Relaxed point defects in LaPdRhP (Cmcm)

Each is one defect in a periodic cell, named by the atoms that it adds and removes. Nearby atoms may have rearranged, and its site needn't be the most stable one. Unless it was free, the lattice is the bulk crystal's, which may come from another functional.

One interstitial He atom (HeLa12P12Pd12Rh12), relaxed in PBEsol with the lattice free:
49
Lattice="3.9596 0.0103 7.9637 5.9419 -9.3266 11.9324 7.916 -0.0135 -7.9621" pbc="T T T"
P 9.894 -3.362 -2.993
Pd 5.941 -0.946 -2.982
Pd 9.751 -0.96 -2.948
La 7.907 -2.012 -0.991
Rh 7.92 -4.661 0.989
Rh 11.874 -4.648 0.981
P 5.943 -3.37 0.995
P 9.896 -3.357 0.979
Pd 5.939 -0.951 1.009
Pd 1.985 -0.936 0.995
Pd 9.901 -0.929 0.973
P 11.876 -5.981 2.972
Rh 9.899 -4.69 2.978
La 3.961 -2.105 2.961
La 7.937 -2.015 2.972
La 11.866 -2.017 2.963
He 3.96 0 3.98
La 9.912 -7.338 4.959
La 13.846 -7.329 4.952
Rh 7.925 -4.656 4.972
Rh 11.875 -4.652 4.972
Rh 3.96 -4.647 4.973
P 5.946 -3.354 4.969
P 9.899 -3.353 4.97
Pd 6.089 -0.948 5.008
Pd 11.878 -8.405 6.949
P 7.925 -5.989 6.96
P 11.879 -5.987 6.961
Rh 5.942 -4.69 6.956
Rh 9.903 -4.688 6.959
Rh 13.853 -4.684 6.959
La 3.966 -2.005 6.958
La 7.932 -2.011 6.979
P 5.944 -3.348 8.941
La 9.912 -7.323 8.968
La 13.841 -7.325 8.959
La 5.942 -7.232 8.968
Rh 7.924 -4.658 8.95
Pd 7.918 -8.401 10.934
Pd 15.839 -8.389 10.922
Rh 5.938 -4.669 10.943
Pd 11.878 -8.411 10.958
P 7.918 -5.978 10.952
P 11.883 -5.983 10.952
Rh 9.904 -4.692 10.95
La 9.896 -7.322 12.935
Pd 7.774 -8.378 14.885
Pd 12.027 -8.38 14.878
P 7.916 -5.973 14.924
